Relaxed structures: RuZn6

In RuZn6, a fraction x of the Zn atoms was replaced by Cd. Every composition used one cell of 7 atoms with 6 of these sites, and the atoms and the lattice relaxed.

RuZn6 (Fm-3m), relaxed in PBEsol:
{"group": "Fm-3m", "cell": {"a": 7.436}, "sites": [["Ru", "4a", 0, 0, 0], ["Zn", "24d", 0, 0.25, 0.25]]}

RuZn6 (Fm-3m), relaxed in HSE06:
{"group": "Fm-3m", "cell": {"a": 7.54}, "sites": [["Ru", "4a", 0, 0, 0], ["Zn", "24d", 0, 0.25, 0.25]]}

RuZn4Cd2 (I4/mmm), relaxed in PBEsol:
{"group": "I4/mmm", "cell": {"a": 5.451, "c": 7.791}, "sites": [["Cd", "4c", 0, 0.5, 0], ["Ru", "2a", 0, 0, 0], ["Zn", "8f", 0.25, 0.25, 0.25]]}

RuZn4Cd2 (I4/mmm), relaxed in HSE06:
{"group": "I4/mmm", "cell": {"a": 5.532, "c": 7.874}, "sites": [["Cd", "4c", 0, 0.5, 0], ["Ru", "2a", 0, 0, 0], ["Zn", "8f", 0.25, 0.25, 0.25]]}

RuZn3Cd3 (C2/m), relaxed in PBEsol:
{"group": "C2/m", "cell": {"a": 7.728, "b": 7.939, "c": 5.45, "beta": 133.08}, "sites": [["Cd", "2d", 0, 0.5, 0.5], ["Cd", "4e", 0.25, 0.25, 0], ["Ru", "2a", 0, 0, 0], ["Zn", "2c", 0, 0, 0.5], ["Zn", "4f", 0.25, 0.25, 0.5]]}

RuZn3Cd3 (C2/m), relaxed in HSE06:
{"group": "C2/m", "cell": {"a": 7.874, "b": 8.028, "c": 5.536, "beta": 133.42}, "sites": [["Cd", "2d", 0, 0.5, 0.5], ["Cd", "4e", 0.25, 0.25, 0], ["Ru", "2a", 0, 0, 0], ["Zn", "2c", 0, 0, 0.5], ["Zn", "4f", 0.25, 0.25, 0.5]]}

RuZnCd5 (Immm), unstable to distortion according to a learned potential, relaxed in PBEsol:
{"group": "Immm", "cell": {"a": 5.711, "b": 5.868, "c": 8.027}, "sites": [["Cd", "2d", 0, 0.5, 0], ["Cd", "8k", 0.25, 0.25, 0.25], ["Ru", "2a", 0, 0, 0], ["Zn", "2b", 0, 0.5, 0.5]]}

RuZnCd5 (Immm), unstable to distortion according to a learned potential, relaxed in HSE06:
{"group": "Immm", "cell": {"a": 5.78, "b": 5.927, "c": 8.162}, "sites": [["Cd", "2d", 0, 0.5, 0], ["Cd", "8k", 0.25, 0.25, 0.25], ["Ru", "2a", 0, 0, 0], ["Zn", "2b", 0, 0.5, 0.5]]}

RuCd6 (Fm-3m), relaxed in PBEsol:
{"group": "Fm-3m", "cell": {"a": 8.25}, "sites": [["Cd", "24d", 0, 0.25, 0.25], ["Ru", "4a", 0, 0, 0]]}

RuCd6 (Fm-3m), relaxed in HSE06:
{"group": "Fm-3m", "cell": {"a": 8.355}, "sites": [["Cd", "24d", 0, 0.25, 0.25], ["Ru", "4a", 0, 0, 0]]}
